Relaxed surfaces of VMgMo3N6 (P-6c2)

Miller indices refer to the conventional cell with roughly a = 5.0 Å, c = 10.3 Å. A slab's termination, or an adsorbate's site, needn't be the most stable one. Unless it was free, the lattice is the bulk crystal's, which may come from another functional.

A (0001) slab (8 Mg, 24 Mo, 48 N and 8 V atoms, net moment 7.7 μB), relaxed in PBEsol:
88
Lattice="4.963 0 0 0 8.5962 0 0 0 34.9072" pbc="T T F"
Mg 2.382 1.624 7.35
V 2.441 7.15 7.728
N 3.257 0.003 8.501
N 3.286 5.775 8.538
N 0.84 1.444 8.626
N 3.318 2.851 8.598
N 0.853 7.163 8.562
N 0.841 4.289 8.658
Mo 4.154 1.422 9.806
Mo 4.137 4.289 9.771
Mo 4.168 7.179 9.833
Mo 1.619 0.029 9.888
Mo 1.664 2.885 9.875
Mo 1.635 5.671 9.859
N 0.794 1.483 11.138
N 3.386 2.856 11.097
N 0.759 4.251 11.134
N 3.302 5.777 11.092
N 0.879 7.14 11.135
N 3.285 8.546 11.112
V 2.475 7.155 12.334
Mg 2.497 1.435 12.373
V 0.007 2.859 12.37
Mg 4.945 5.719 12.384
N 4.149 1.485 13.646
N 1.603 2.843 13.646
N 4.175 4.249 13.65
N 1.669 5.785 13.641
N 4.072 7.138 13.643
N 1.703 8.548 13.639
Mo 3.338 0.004 14.913
Mo 0.823 1.395 14.911
Mo 3.284 2.879 14.918
Mo 0.857 4.303 14.914
Mo 3.301 5.693 14.915
Mo 0.803 7.178 14.909
N 4.15 1.482 16.185
N 1.598 2.841 16.185
N 4.18 4.252 16.187
N 1.665 5.782 16.181
N 4.081 7.14 16.183
N 1.697 8.55 16.18
Mg 2.48 1.426 17.453
V 4.959 2.858 17.455
Mg 0.002 5.724 17.454
V 2.485 7.156 17.452
N 0.816 1.484 18.726
N 3.364 2.842 18.724
N 0.785 4.252 18.727
N 3.294 5.78 18.722
N 0.884 7.139 18.722
N 3.265 8.55 18.72
Mo 1.624 0.005 19.993
Mo 4.143 1.395 19.992
Mo 1.678 2.88 19.998
Mo 4.106 4.302 19.995
Mo 1.658 5.693 19.996
Mo 4.16 7.177 19.989
N 0.813 1.487 21.266
N 3.372 2.84 21.265
N 0.778 4.25 21.268
N 3.295 5.783 21.261
N 0.878 7.141 21.261
N 3.269 8.547 21.257
Mg 2.499 1.421 22.523
Mg 4.948 5.734 22.534
V 2.475 7.157 22.537
V 0.007 2.857 22.573
N 4.143 1.479 23.815
N 1.603 2.842 23.773
N 4.159 4.248 23.795
N 1.688 5.781 23.77
N 4.058 7.154 23.81
N 1.723 8.549 23.774
Mo 0.846 1.373 25.048
Mo 0.862 4.327 25.02
Mo 0.817 7.183 25.032
Mo 3.276 2.88 25.074
Mo 3.29 5.72 25.101
Mo 3.307 8.588 25.137
N 1.641 8.587 26.249
N 1.628 2.865 26.345
N 1.641 5.742 26.281
N 4.127 7.149 26.31
N 4.159 1.476 26.369
N 4.187 4.301 26.406
V 0.04 2.852 27.179
Mg 0.1 5.922 27.557

A (0001) slab (4 Mg, 12 Mo, 24 N and 4 V atoms, net moment 3.8 μB), relaxed in PBEsol with the first 22 atoms held:
44
Lattice="4.963 0 0 -2.4815 4.2981 0 0 0 33.6366" pbc="T T F"
N 0.815 1.49 12.372
N -1.599 2.848 12.372
N 0.784 4.259 12.372
Mo 1.624 0.011 13.642
Mo 4.141 1.401 13.642
Mo 1.679 2.886 13.642
N 0.815 1.49 14.912
N -1.599 2.848 14.912
N 0.784 4.259 14.912
Mg 2.481 1.433 16.183
V 0 2.865 16.183
N -0.815 1.49 17.454
N 1.599 2.848 17.454
N -0.784 4.259 17.454
Mo 3.339 0.011 18.724
Mo 0.822 1.401 18.724
Mo 3.284 2.886 18.724
N -0.815 1.49 19.994
N 1.599 2.848 19.994
N -0.784 4.259 19.994
Mg 2.481 1.433 21.265
V 0 2.865 21.265
N 1.667 0 7.45
N -0.833 1.443 7.45
N 1.648 2.855 7.45
Mo 3.331 0.01 8.562
Mo 0.825 1.409 8.562
Mo 3.289 2.879 8.562
N -0.804 1.485 9.892
N 1.598 2.86 9.892
N -0.794 4.252 9.892
V 0 2.865 10.955
Mg 2.481 1.433 11.137
N 0.813 1.49 22.546
N -1.598 2.849 22.546
N 0.785 4.258 22.546
Mo 1.628 0.01 23.815
Mo 4.14 1.404 23.815
Mo 1.676 2.884 23.815
N 3.285 0.005 25.126
N 0.843 1.451 25.126
N 3.316 2.843 25.126
V 0 2.865 25.991
Mg 2.481 1.433 26.658

A (10-12) slab (8 Mg, 24 Mo, 48 N and 8 V atoms, net moment 4.2 μB), relaxed in PBEsol with the first 34 atoms held:
88
Lattice="4.963 0 0 0 13.3114 0 0 0 27.103" pbc="T T F"
N 4.179 2.049 11.135
N 3.266 8.705 11.135
V 0 0.179 11.379
V 2.481 6.835 11.379
N 1.667 4.976 11.609
N 0.815 11.632 11.609
Mo 0.857 3.052 11.917
Mo 1.624 9.707 11.917
N 1.599 1.138 12.213
N 0.883 7.794 12.213
Mg 0 5.91 12.473
Mg 2.481 12.565 12.473
N 4.179 3.989 12.776
N 3.266 10.645 12.776
Mo 3.284 2.133 13.004
Mo 4.16 8.788 13.004
N 4.148 0.261 13.25
N 3.296 6.917 13.25
N 1.599 3.078 13.853
N 0.883 9.733 13.853
Mo 0.822 1.174 14.137
Mo 1.66 7.83 14.137
N 0.784 5.929 14.417
N 1.697 12.585 14.417
V 0 4.059 14.66
V 2.481 10.715 14.66
N 4.148 2.201 14.89
N 3.296 8.857 14.89
Mo 3.339 0.276 15.199
Mo 4.106 6.932 15.199
N 3.364 5.018 15.494
N 4.08 11.674 15.494
Mg 2.481 3.134 15.754
Mg 0 9.79 15.754
N 1.151 2.083 7.305
N 1.33 8.739 7.305
Mo 1.644 0.245 7.809
N 1.734 4.944 7.839
Mo 0.838 6.901 7.809
N 0.748 11.6 7.839
V 2.286 3.085 8.169
V 0.195 9.74 8.169
N 3.313 1.027 8.265
N 4.131 7.682 8.265
Mo 3.348 5.89 8.754
Mo 4.097 12.546 8.754
N 4.087 3.966 8.909
N 3.357 10.622 8.909
Mg 4.864 2.073 9.097
Mg 2.58 8.729 9.097
N 0.823 0.199 9.583
N 1.658 6.855 9.583
Mo 0.806 4.926 9.735
Mo 1.675 11.582 9.735
N 1.669 3.053 9.952
N 0.813 9.708 9.952
N 4.076 5.855 10.617
N 3.368 12.51 10.617
Mo 3.316 3.95 10.869
Mo 4.129 10.605 10.869
N 1.695 1.205 16.059
N 0.787 7.861 16.059
Mo 1.684 6.031 16.298
Mo 0.797 12.687 16.298
N 0.83 4.14 16.501
N 1.652 10.796 16.501
N 4.062 0.276 17.162
N 3.383 6.931 17.162
Mo 4.16 5.036 17.406
Mo 3.285 11.692 17.406
N 3.291 3.074 17.613
N 4.153 9.729 17.613
V 2.434 1.23 18.06
V 0.048 7.885 18.06
N 0.834 6.068 18.25
N 1.647 12.724 18.25
Mo 1.628 4.105 18.384
Mo 0.854 10.76 18.384
N 0.861 2.284 18.837
N 1.621 8.94 18.837
Mg 4.895 0.225 19.189
Mg 2.55 6.881 19.189
Mo 4.123 3.044 19.341
N 3.262 4.911 19.333
Mo 3.321 9.7 19.341
N 4.183 11.567 19.333
N 3.282 1.441 19.755
N 4.162 8.097 19.755

A (11-22) slab (10 Mg, 30 Mo, 60 N and 10 V atoms, net moment 1.4 μB), relaxed in PBEsol:
110
Lattice="8.5962 0 0 0 11.3106 0 0 0 26.0235" pbc="T T F"
N 2.714 7.915 7.353
N 5.876 11.184 7.73
N 2.804 10.977 7.76
Mg 5.86 9.206 8.232
N 8.584 5.016 8.349
Mo 7.179 6.541 8.319
Mo 1.569 6.618 8.274
Mo 4.275 6.621 8.311
Mg 1.493 3.526 8.375
N 2.862 5.138 8.386
N 5.875 5.053 8.373
N 8.56 1.97 8.512
V 2.848 9.33 8.548
Mo 4.345 0.563 8.823
N 2.885 2.03 8.833
N 5.814 2.143 8.814
V 7.122 3.341 8.763
Mo 1.42 0.578 8.96
Mo 7.165 0.553 8.966
N 0.02 7.271 9.516
N 5.743 7.312 9.54
N 2.921 7.256 9.666
N 4.281 9.969 9.701
N 1.495 9.945 9.79
N 7.208 9.88 9.802
Mo 0.061 5.356 10.428
Mo 2.92 5.378 10.449
Mo 5.719 5.372 10.421
N 1.504 3.853 10.602
N 7.195 3.886 10.56
V 7.141 8.099 10.619
V 2.816 2.42 10.658
N 4.277 3.859 10.688
Mg 1.434 8.05 10.831
N 4.275 0.89 10.867
Mg 5.691 2.359 10.901
N 1.521 0.92 10.951
N 7.154 0.862 11.012
Mo 0.041 10.731 11.095
Mo 2.919 10.686 11.135
Mo 5.732 10.65 11.089
N 7.192 6.171 11.642
N 1.511 6.146 11.765
N 4.302 6.142 11.798
N 5.848 8.827 12.035
N 8.568 8.879 12.018
N 2.881 8.799 12.106
Mo 7.222 4.294 12.646
Mo 1.438 4.287 12.667
Mo 4.34 4.297 12.721
N 2.895 2.832 12.822
N 0.004 2.767 12.888
N 5.816 2.798 12.908
Mg 1.522 1.3 13.012
V 7.226 1.3 13.012
V 2.902 6.955 13.012
Mg 5.835 6.955 13.012
N 0.004 11.143 13.136
N 5.816 11.113 13.116
N 2.895 11.078 13.202
Mo 4.34 9.614 13.303
Mo 1.438 9.623 13.356
Mo 7.222 9.616 13.378
N 2.881 5.112 13.918
N 8.568 5.032 14.005
N 5.848 5.083 13.988
N 4.302 7.768 14.225
N 1.511 7.764 14.258
N 7.192 7.739 14.382
Mo 0.041 3.179 14.929
Mo 2.919 3.224 14.889
Mo 5.732 3.26 14.934
N 7.154 1.737 15.011
Mg 5.691 0.241 15.123
N 1.521 1.68 15.073
N 4.275 1.709 15.157
Mg 1.434 5.861 15.193
N 4.277 10.051 15.336
V 2.816 0.18 15.365
V 7.141 5.812 15.404
N 1.504 10.057 15.421
N 7.195 10.024 15.464
Mo 2.92 8.532 15.574
Mo 5.719 8.538 15.603
Mo 0.061 8.554 15.595
N 1.495 3.965 16.234
N 7.208 4.031 16.221
N 4.281 3.941 16.322
N 2.921 6.654 16.357
N 0.02 6.639 16.508
N 5.743 6.599 16.484
Mo 1.42 2.022 17.064
Mo 7.165 2.047 17.058
N 5.814 0.457 17.21
N 2.885 0.569 17.19
Mo 4.345 2.036 17.2
V 7.122 10.57 17.26
N 8.56 0.63 17.512
V 2.848 4.58 17.476
N 2.862 8.772 17.637
Mg 1.493 10.385 17.648
Mo 1.569 7.292 17.749
Mo 4.275 7.29 17.712
Mo 7.179 7.369 17.704
N 5.875 8.858 17.651
N 8.584 8.895 17.675
Mg 5.86 4.704 17.792
N 5.876 2.726 18.294
N 2.804 2.933 18.263
N 2.714 5.995 18.67

A (10-13) slab (8 Mg, 24 Mo, 48 N and 8 V atoms, net moment 5.1 μB), relaxed in PBEsol with the first 33 atoms held:
88
Lattice="4.963 0 0 2.4815 16.4183 0 0 0 25.0875" pbc="T T F"
N 4.179 8.85 10.616
Mg 4.963 10.792 10.702
N 5.846 12.69 10.824
Mo 6.587 14.624 10.917
N 3.296 0.154 11
V 2.481 2.021 11.146
N 1.697 3.902 11.281
Mo 5.785 5.819 11.387
N 1.599 7.742 11.489
N 3.296 11.624 11.665
Mo 4.16 13.507 11.798
N 3.266 15.371 11.946
Mg 4.963 0.895 12.033
N 4.08 2.793 12.155
Mo 3.339 4.727 12.248
N 4.148 6.675 12.33
V 4.963 8.542 12.476
N 5.747 10.423 12.611
Mo 6.623 12.341 12.717
N 5.846 14.263 12.82
N 1.667 1.727 12.995
Mo 0.803 3.61 13.129
N 1.697 5.474 13.276
Mg 2.481 7.417 13.363
N 3.364 9.315 13.485
Mo 4.106 11.249 13.578
N 3.296 13.196 13.66
V 2.481 15.063 13.807
N 4.179 0.526 13.942
Mo 3.303 2.444 14.048
N 4.08 4.366 14.15
N 5.778 8.248 14.326
Mo 1.679 10.131 14.459
N 3.244 1.115 7.302
N 3.589 4.698 7.555
Mo 4.102 2.81 7.654
N 1.692 8.74 7.74
N 1.899 12.24 7.96
Mg 2.393 14.249 7.997
Mo 5.891 10.571 8.079
N 0.841 3.463 8.234
N 3.276 16.121 8.166
Mo 1.594 1.566 8.336
V 4.776 5.445 8.587
N 4.189 7.284 8.578
N 4.169 10.963 8.708
Mo 3.324 9.142 8.761
N 5.795 15.02 9.056
Mo 4.127 0.485 9.156
Mg 2.361 4.312 9.291
N 3.257 2.403 9.384
N 1.589 6.201 9.476
Mo 5.826 8.127 9.567
V 2.4 11.983 9.709
N 1.737 10.089 9.795
N 3.268 13.784 9.923
Mo 4.144 15.704 10.022
N 0.878 1.206 10.18
N 4.138 5.106 10.331
Mo 3.282 6.983 10.463
N 5.764 11.992 14.6
Mg 4.958 13.947 14.602
N 4.093 15.821 14.779
Mo 0.888 1.337 14.898
N 1.672 3.305 15.01
N 3.288 7.018 15.206
V 2.556 5.175 15.301
Mo 4.137 8.964 15.36
N 3.372 10.873 15.519
N 6.666 14.68 15.578
Mo 3.334 0.181 15.794
N 4.24 2.064 16.018
Mg 5.007 4.071 16.101
Mo 1.603 7.874 16.164
N 5.822 6.027 16.337
V 5.043 11.842 16.35
N 5.738 9.794 16.356
N 4.218 13.482 16.531
Mo 3.405 15.336 16.616
N 1.687 0.884 16.864
N 3.286 4.966 16.922
Mo 4.118 6.722 16.931
N 3.235 8.545 17.263
Mo 5.922 14.177 17.333
Mg 2.407 10.501 17.382
V 5.026 1.281 17.564
N 6.326 12.288 17.598
N 6.724 16.029 17.732

A (11-20) slab (10 Mg, 30 Mo, 60 N and 10 V atoms, net moment 7.7 μB), relaxed in PBEsol:
110
Lattice="8.5962 0 0 0 10.1636 0 0 0 27.8636" pbc="T T F"
Mo 1.467 7.623 7.426
Mo 4.318 7.623 7.491
Mo 7.171 7.623 7.458
N 2.858 6.391 8.111
N 2.858 8.854 8.111
N 5.833 6.349 8.188
N 8.572 6.331 8.173
N 5.833 8.896 8.188
N 8.572 8.914 8.173
Mg 1.484 0.047 8.88
Mg 1.484 5.035 8.88
V 7.131 0.051 9.255
V 7.131 5.031 9.255
N 8.512 1.243 9.684
N 8.512 3.839 9.684
N 5.809 1.224 9.759
N 2.84 1.27 9.841
N 2.84 3.812 9.841
N 5.809 3.857 9.759
Mo 2.892 7.623 9.825
Mo 5.692 7.623 9.846
Mo 0.042 7.623 9.856
Mo 4.312 2.541 10.475
Mo 1.38 2.541 10.552
Mo 7.19 2.541 10.575
N 7.159 6.358 10.624
N 7.159 8.887 10.624
N 1.5 6.342 10.66
N 4.243 6.352 10.726
N 1.5 8.903 10.66
N 4.243 8.894 10.726
V 2.824 0.122 11.367
V 2.824 4.96 11.367
Mg 5.68 5.097 11.53
Mg 5.68 10.148 11.53
N 1.471 1.26 12.216
N 4.24 1.289 12.168
N 1.471 3.822 12.216
N 4.24 3.793 12.168
N 7.14 1.28 12.302
N 7.14 3.802 12.302
Mo 1.418 7.623 12.313
Mo 7.19 7.623 12.312
Mo 4.293 7.623 12.361
Mo 0.008 2.541 13.022
Mo 2.873 2.541 13.083
Mo 5.695 2.541 13.058
N 2.848 6.365 13.097
N 2.848 8.881 13.097
N 5.784 6.36 13.172
N 8.57 6.359 13.193
N 5.784 8.886 13.172
N 8.57 8.886 13.193
Mg 1.464 0 13.932
V 7.19 0 13.932
Mg 1.464 5.082 13.932
V 7.19 5.082 13.932
N 5.784 1.278 14.692
N 8.57 1.277 14.671
N 5.784 3.804 14.692
N 8.57 3.804 14.671
N 2.848 1.283 14.766
N 2.848 3.799 14.766
Mo 0.008 7.623 14.841
Mo 2.873 7.623 14.781
Mo 5.695 7.623 14.806
Mo 4.293 2.541 15.502
Mo 1.418 2.541 15.551
Mo 7.19 2.541 15.552
N 1.471 6.342 15.647
N 7.14 6.362 15.561
N 1.471 8.904 15.647
N 7.14 8.883 15.561
N 4.24 6.371 15.695
N 4.24 8.875 15.695
Mg 5.68 0.015 16.334
Mg 5.68 5.067 16.334
V 2.824 5.204 16.496
V 2.824 10.042 16.496
N 4.243 1.27 17.138
N 4.243 3.812 17.138
N 1.5 1.26 17.204
N 7.159 1.277 17.24
N 1.5 3.822 17.204
N 7.159 3.805 17.24
Mo 1.38 7.623 17.311
Mo 7.19 7.623 17.289
Mo 4.312 7.623 17.389
Mo 0.042 2.541 18.008
Mo 2.892 2.541 18.039
Mo 5.692 2.541 18.017
N 2.84 6.352 18.023
N 2.84 8.894 18.023
N 5.809 6.306 18.105
N 5.809 8.939 18.105
N 8.512 6.324 18.179
N 8.512 8.921 18.179
V 7.131 5.133 18.609
V 7.131 10.112 18.609
Mg 1.484 5.129 18.983
Mg 1.484 10.117 18.983
N 8.572 1.249 19.691
N 5.833 1.267 19.675
N 5.833 3.815 19.675
N 8.572 3.833 19.691
N 2.858 1.309 19.753
N 2.858 3.773 19.753
Mo 1.467 2.541 20.438
Mo 4.318 2.541 20.373
Mo 7.171 2.541 20.406

A (11-24) slab (12 Mg, 36 Mo, 72 N and 12 V atoms, net moment 3.9 μB), relaxed in PBEsol:
132
Lattice="8.5962 0 0 0 14.2065 0 0 0 24.683" pbc="T T F"
Mo 2.905 0.648 7.525
Mo 5.653 0.697 7.533
Mo 8.583 0.74 7.498
N 4.205 2.239 7.471
N 7.081 2.09 7.64
N 1.507 2.167 7.597
N 2.865 12.726 7.608
N 5.713 12.856 7.622
N 8.59 13.019 7.616
Mg 5.787 3.772 7.735
Mg 5.812 10.757 7.825
V 2.8 3.412 7.947
N 1.586 5.278 8.134
N 4.258 5.286 8.125
N 7.115 5.381 8.083
N 5.879 8.647 8.115
N 2.843 8.935 8.089
V 2.842 10.703 8.237
N 8.522 8.528 8.265
Mo 0.059 6.624 8.565
Mo 2.9 6.809 8.595
Mo 5.669 6.767 8.563
Mo 1.396 13.109 9.079
Mo 4.299 13.116 9.107
Mo 7.176 13.114 9.093
N 5.774 0.444 9.423
N 8.524 0.477 9.431
V 7.177 8.889 9.353
N 7.15 10.973 9.416
N 1.468 11.068 9.418
N 4.274 11.051 9.381
N 2.85 0.371 9.453
V 7.131 2.038 9.615
Mg 1.399 1.895 9.729
Mg 1.362 8.995 9.678
N 2.863 3.434 9.86
N 5.772 3.426 9.902
N 8.552 3.395 9.949
N 1.469 6.955 10.034
N 4.291 6.97 10.042
N 7.16 7.021 9.96
Mo 1.416 4.887 10.204
Mo 4.319 4.876 10.224
Mo 7.183 4.927 10.197
Mo 5.718 11.347 10.887
Mo 2.886 11.357 10.94
Mo 8.588 11.396 10.87
N 2.835 9.271 11.228
N 5.795 9.338 11.215
N 8.561 9.37 11.185
N 7.139 12.811 11.202
N 1.486 12.884 11.161
N 4.262 12.882 11.173
V 2.874 0.115 11.408
V 2.886 7.297 11.394
Mg 5.754 0.16 11.455
Mg 5.779 7.294 11.507
N 2.867 5.243 11.648
N 7.137 1.732 11.671
N 5.808 5.211 11.716
N 8.544 5.193 11.748
N 1.499 1.644 11.753
N 4.26 1.615 11.759
Mo 2.895 3.15 11.995
Mo 0.011 3.15 12.032
Mo 5.693 3.171 12
Mo 1.395 9.637 12.683
Mo 4.309 9.659 12.651
Mo 7.193 9.659 12.688
N 4.246 7.616 12.935
N 5.797 11.165 12.93
N 8.558 11.194 12.924
N 1.51 7.598 12.967
N 7.165 7.565 13.035
N 2.839 11.077 13.012
Mg 1.481 5.514 13.176
Mg 1.456 12.649 13.228
V 7.184 5.511 13.289
V 7.172 12.694 13.275
N 4.263 3.439 13.498
N 1.497 3.471 13.468
N 7.133 3.537 13.455
N 5.784 14.131 13.522
N 8.56 14.133 13.51
N 2.841 14.204 13.481
Mo 7.184 1.452 13.743
Mo 4.29 1.412 13.813
Mo 1.42 1.461 13.796
Mo 0.021 7.932 14.459
Mo 2.885 7.882 14.486
Mo 5.715 7.922 14.479
N 8.589 5.839 14.641
N 5.767 5.853 14.649
N 2.861 5.788 14.723
N 4.254 9.414 14.734
N 1.474 9.383 14.781
N 7.161 9.375 14.823
Mg 5.66 3.814 15.005
Mg 5.697 10.914 14.954
V 2.832 10.77 15.068
N 7.148 12.438 15.23
N 5.766 1.741 15.265
N 2.851 1.836 15.267
N 8.573 1.758 15.302
V 2.879 3.92 15.33
N 4.226 12.331 15.252
N 1.476 12.365 15.26
Mo 0.001 13.899 15.576
Mo 2.877 13.901 15.59
Mo 5.694 13.907 15.604
Mo 1.371 6.042 16.12
Mo 7.199 6 16.088
Mo 4.357 6.185 16.118
V 7.14 2.106 16.446
N 4.224 4.28 16.418
N 5.884 7.531 16.549
N 7.141 3.873 16.594
N 1.581 4.162 16.568
N 2.817 7.427 16.6
N 8.556 7.523 16.558
V 7.098 9.397 16.736
Mg 1.514 2.052 16.857
Mg 1.489 9.036 16.948
N 2.783 10.719 17.043
N 7.163 0.083 17.075
N 5.805 10.642 17.086
Mo 1.355 12.112 17.15
N 4.292 13.996 17.067
N 1.415 14.159 17.061
N 8.503 10.569 17.212
Mo 4.285 12.069 17.185
Mo 7.203 12.161 17.158

A (11-23) slab (12 Mg, 36 Mo, 72 N and 12 V atoms, net moment 5.7 μB), relaxed in PBEsol with the first 47 atoms held:
132
Lattice="8.5962 0 0 4.2981 12.5984 0 0 0 26.5667" pbc="T T F"
N 5.788 10.209 11.294
N 8.557 10.227 11.269
N 11.444 10.169 11.349
V 2.865 8.199 11.888
Mg 5.731 8.199 11.888
N 2.848 6.23 12.427
N 5.788 6.189 12.481
N 8.557 6.171 12.506
Mo 7.184 10.724 12.741
Mo 9.997 10.735 12.726
Mo 4.309 10.756 12.698
N 11.444 12.219 12.85
N 5.788 12.259 12.795
N 8.557 12.277 12.77
V 2.865 1.167 12.889
Mg 5.731 1.167 12.889
N 7.146 2.714 12.927
N 1.49 2.674 12.982
N 4.259 2.655 13.007
Mo 2.886 4.209 13.036
Mo 5.699 4.198 13.051
Mo 8.607 4.177 13.08
N 10.086 8.743 13.296
N 4.259 8.761 13.271
N 7.146 8.703 13.35
V 7.163 6.733 13.89
Mg 10.029 6.733 13.89
N 7.146 4.763 14.429
N 4.259 4.705 14.508
N 10.086 4.723 14.483
Mo 5.699 9.268 14.728
Mo 8.607 9.289 14.699
Mo 11.482 9.257 14.743
N 4.259 10.811 14.772
N 10.086 10.793 14.797
N 2.848 1.247 14.929
N 7.146 10.752 14.852
Mg 5.731 12.299 14.89
V 11.462 12.299 14.89
N 5.788 1.207 14.984
N 8.557 1.189 15.009
Mo 7.184 2.743 15.038
Mo 1.401 2.731 15.053
Mo 4.309 2.71 15.081
N 5.788 7.277 15.298
N 8.557 7.295 15.273
N 2.848 7.236 15.352
N 7.068 0.316 7.47
N 1.532 0.504 7.476
Mg 5.799 11.064 7.857
N 11.425 9.285 8.332
V 11.407 11.114 8.275
N 5.889 9.04 8.411
N 4.226 2.585 8.538
Mo 8.593 1.091 8.639
N 8.525 8.963 8.57
Mo 5.707 1.103 8.747
Mg 5.777 4.183 8.686
Mo 2.831 1.094 8.768
N 7.138 2.561 8.894
N 1.505 2.693 8.857
N 4.254 5.72 8.907
N 10.196 5.714 8.917
N 7.12 5.807 8.86
V 2.799 3.912 9.026
Mo 8.649 7.112 9.133
Mo 2.899 7.322 9.133
Mo 5.682 7.266 9.111
N 7.164 11.579 9.345
N 4.265 11.667 9.285
N 10.031 11.674 9.346
V 7.212 9.499 9.607
Mg 9.971 9.62 9.9
N 4.274 7.669 10.541
N 7.163 7.71 10.462
N 10.068 7.659 10.54
N 8.54 1.136 10.716
Mo 5.707 12.164 10.721
Mo 8.588 12.214 10.707
N 2.829 1.073 10.836
N 5.771 1.151 10.794
V 7.073 2.678 10.767
Mo 11.478 12.2 10.768
Mg 1.358 2.591 10.943
N 5.776 4.146 10.927
N 2.864 4.16 10.897
N 8.537 4.125 10.994
Mo 4.315 5.64 11.047
Mo 10.009 5.646 11.026
Mo 7.183 5.678 11.013
Mg 5.716 5.253 15.851
V 2.824 5.27 16.01
N 5.796 3.236 16.524
N 2.838 3.299 16.464
N 8.556 3.216 16.555
Mo 4.323 7.812 16.73
Mo 7.186 7.782 16.722
Mo 9.984 7.796 16.747
N 5.77 9.307 16.826
N 8.554 9.327 16.784
Mg 10.002 10.817 16.833
N 11.458 9.279 16.888
V 7.137 10.715 16.942
N 5.773 12.268 16.936
N 8.531 12.254 16.928
N 11.441 12.35 16.895
Mo 2.879 1.238 17.056
Mo 8.602 1.232 17.062
Mo 5.688 1.257 17.069
N 7.194 5.772 17.166
N 10.023 5.741 17.266
N 4.288 5.762 17.294
V 7.153 3.624 17.886
Mg 1.547 3.648 18.161
N 4.287 1.542 18.509
N 1.421 1.636 18.506
N 7.163 1.791 18.522
Mo 5.827 6.187 18.632
Mo 8.552 6.192 18.602
Mo 2.856 6.288 18.61
N 7.13 7.662 18.79
N 10.124 7.737 18.826
N 4.268 7.776 18.845
V 11.406 9.555 18.79
N 7.104 10.883 18.928
Mo 8.589 12.244 18.887
Mo 5.658 12.258 18.85
Mo 11.495 12.326 18.851
Mg 5.777 9.262 19.02
N 10.098 10.823 18.978
N 4.21 10.776 19.109
N 6.995 4.763 19.332
